Relaxed structures from a DFT study of the aqueous equilibrium [YF5(H2O)]²⁻ + F⁻ ⇌ [YF6]³⁻ + H2O

They can include metastable forms and fragments. Learned potentials proposed many of the starting structures.

A dissolved species (6 F and 1 Y atoms, charge -3, singlet), relaxed in B3LYP-D4 in a continuum of water:
7
pbc="F F F"
Y 0 0.001 0.001
F 1.182 1.42 1.202
F -1.182 -1.42 -1.203
F -1.728 0.313 1.333
F 0.688 -1.657 1.28
F -0.689 1.656 -1.28
F 1.727 -0.314 -1.332

A dissolved species with 12 outer waters (6 F, 24 H, 12 O and 1 Y atoms, charge -3, singlet), relaxed in B3LYP-D4 in a continuum of water:
43
pbc="F F F"
Y -0.539 0.162 -0.327
F 0.204 1.628 1.162
F -1.527 -1.3 -1.603
F -2.338 0.144 0.957
F 0.503 -1.513 0.675
F -1.242 1.854 -1.545
F 1.311 0.165 -1.593
O 2.228 3.172 0.463
H 1.446 2.681 0.814
H 2.841 2.433 0.249
O -1.048 -3.351 1.795
H -0.39 -2.735 1.391
H -1.754 -3.388 1.108
O 2.192 -2.291 -2.256
H 1.862 -1.397 -2.008
H 1.919 -2.857 -1.52
O 1.824 1.914 -3.579
H 1.532 2.701 -3.065
H 1.72 1.193 -2.918
O -4.573 -1.261 0.885
H -4.788 -1.468 1.807
H -3.769 -0.685 0.934
O 0.537 0.603 3.609
H 0.411 1.062 2.745
H -0.201 -0.048 3.619
O 3.496 0.705 -0.039
H 3.257 0.236 0.793
H 2.752 0.487 -0.644
O -1.747 -1.066 3.313
H -1.526 -1.945 2.93
H -2.014 -0.552 2.517
O 0.695 3.775 -1.807
H 1.282 3.623 -1.03
H -0.043 3.137 -1.68
O 2.571 -0.791 2.172
H 1.866 -1.162 1.588
H 2.039 -0.279 2.819
O -2.906 -3.186 -0.307
H -3.595 -2.627 0.117
H -2.383 -2.535 -0.837
O -0.953 1.516 -4.22
H 0.021 1.624 -4.218
H -1.173 1.619 -3.268

A dissolved species with 12 outer waters (6 F, 24 H, 12 O and 1 Y atoms, charge -3, singlet), relaxed in B3LYP-D4 in a continuum of water:
43
pbc="F F F"
Y 0.049 0.469 0.378
F 1.88 1.478 1.092
F -1.796 -0.582 -0.248
F -0.858 0.743 2.388
F 0.898 -1.47 1.072
F -0.766 2.4 -0.224
F 0.921 0.161 -1.591
O 1.831 -1.724 3.567
H 1.154 -1.226 4.079
H 1.487 -1.696 2.642
O -2.88 0.051 -2.622
H -2.539 -0.159 -1.721
H -2.514 -0.672 -3.178
O -1.58 -3.058 -1.273
H -1.671 -2.173 -0.847
H -0.685 -3.363 -1.006
O -1.634 2.517 -2.722
H -2.09 1.644 -2.788
H -1.302 2.532 -1.789
O 3.494 0.495 3.011
H 2.996 -0.311 3.276
H 2.933 0.883 2.302
O 1.029 -3.583 -0.449
H 1.034 -2.827 0.197
H 1.344 -4.359 0.037
O 0.538 2.465 -4.377
H -0.257 2.489 -3.783
H 0.344 3.112 -5.071
O -2.586 2.679 2.983
H -1.948 1.956 2.767
H -2.868 2.491 3.89
O -0.146 -0.142 4.761
H -0.427 0.229 3.885
H 0.27 0.601 5.222
O 2.128 4.115 1.278
H 2.048 3.133 1.214
H 2.923 4.262 1.81
O 1.843 -2.065 -2.706
H 1.656 -2.715 -2
H 1.508 -1.216 -2.326
O -1.731 -2.204 -3.858
H -1.644 -2.606 -2.954
H -2.383 -2.756 -4.316

A dissolved species with 12 outer waters (6 F, 28 H, 14 O and 1 Y atoms, charge -3, singlet), relaxed in B3LYP-D4 in a continuum of water:
49
pbc="F F F"
Y 0.324 0.396 0.499
F 1.466 2.22 0.977
F -0.793 -1.342 -0.344
F -1.348 0.937 1.819
F 1.192 -0.615 2.258
F -0.593 1.526 -1.162
F 2.086 -0.391 -0.634
O 1.196 3.519 -1.382
H 1.508 3.235 -0.495
H 0.425 2.918 -1.493
O 0.701 -1.569 -2.651
H -0.052 -1.606 -2.025
H 1.4 -1.187 -2.077
O 3.199 1.164 2.75
H 2.606 0.382 2.775
H 2.676 1.766 2.173
O -3.117 2.381 -1.041
H -2.188 2.06 -1.135
H -3.165 2.679 -0.105
O 0.104 -3.749 0.507
H 1.067 -3.577 0.397
H -0.301 -2.925 0.156
O 2.75 -2.901 0.176
H 3.215 -3.312 -0.569
H 2.549 -1.986 -0.128
O -2.506 -1.173 3.036
H -2.107 -0.354 2.661
H -1.737 -1.787 3.112
O -4.786 0.145 -0.826
H -4.176 0.913 -0.917
H -4.263 -0.542 -0.352
O 2.607 2.157 -3.41
H 1.886 1.593 -3.766
H 2.181 2.661 -2.681
O -0.181 -2.727 3.107
H 0.375 -1.938 2.896
H -0.148 -3.232 2.263
O -3.306 -1.854 0.444
H -2.409 -1.7 0.068
H -3.169 -1.666 1.401
O 0.502 0.548 -4.372
H 0.668 0.209 -5.264
H 0.522 -0.251 -3.786
O -3.032 2.96 1.702
H -2.412 2.196 1.815
H -3.848 2.69 2.148
O 4.523 0.376 0.339
H 3.689 0.103 -0.098
H 4.219 0.649 1.231

A dissolved species with 12 outer waters (6 F, 28 H, 14 O and 1 Y atoms, charge -3, singlet), relaxed in B3LYP-D4 in a continuum of water:
49
pbc="F F F"
Y -0.114 0.418 -0.014
F 1.425 1.718 0.909
F -1.591 -0.841 -1.07
F -1.59 1.006 1.505
F 0.519 -1.25 1.237
F -0.77 2.115 -1.275
F 1.451 -0.17 -1.498
O 1.05 3.943 -0.589
H 1.395 3.286 0.055
H 0.278 3.448 -0.95
O -0.107 -1.739 -3.138
H -0.828 -1.523 -2.504
H 0.66 -1.341 -2.677
O -3.485 -2.392 -0.034
H -3.004 -3.171 0.326
H -2.785 -1.845 -0.466
O -3.337 -0.869 2.307
H -3.512 -1.388 1.486
H -2.764 -0.127 2.003
O -1.121 -2.447 2.883
H -0.465 -2 2.283
H -1.933 -1.891 2.8
O -1.823 2.099 -3.74
H -1.205 1.507 -4.226
H -1.458 2.118 -2.826
O -0.179 -2.437 5.463
H -0.522 -2.448 4.535
H -0.156 -3.369 5.726
O 2.295 1.268 -3.621
H 2.023 0.793 -2.804
H 2.398 2.211 -3.35
O 0.031 0.394 -4.973
H 0.851 0.79 -4.591
H -0.104 -0.408 -4.418
O 2.089 1.288 3.418
H 1.898 1.488 2.466
H 2.496 2.095 3.768
O 2.588 3.92 -2.836
H 3.507 4.107 -2.591
H 2.08 3.96 -1.983
O 3.856 -0.954 -0.619
H 4.472 -0.708 -1.324
H 2.973 -0.666 -0.951
O -1.979 -4.434 1.195
H -1.64 -3.796 1.873
H -2.512 -5.071 1.694
O -0.653 1.088 4.062
H -1.015 1.071 3.149
H 0.317 1.156 3.926
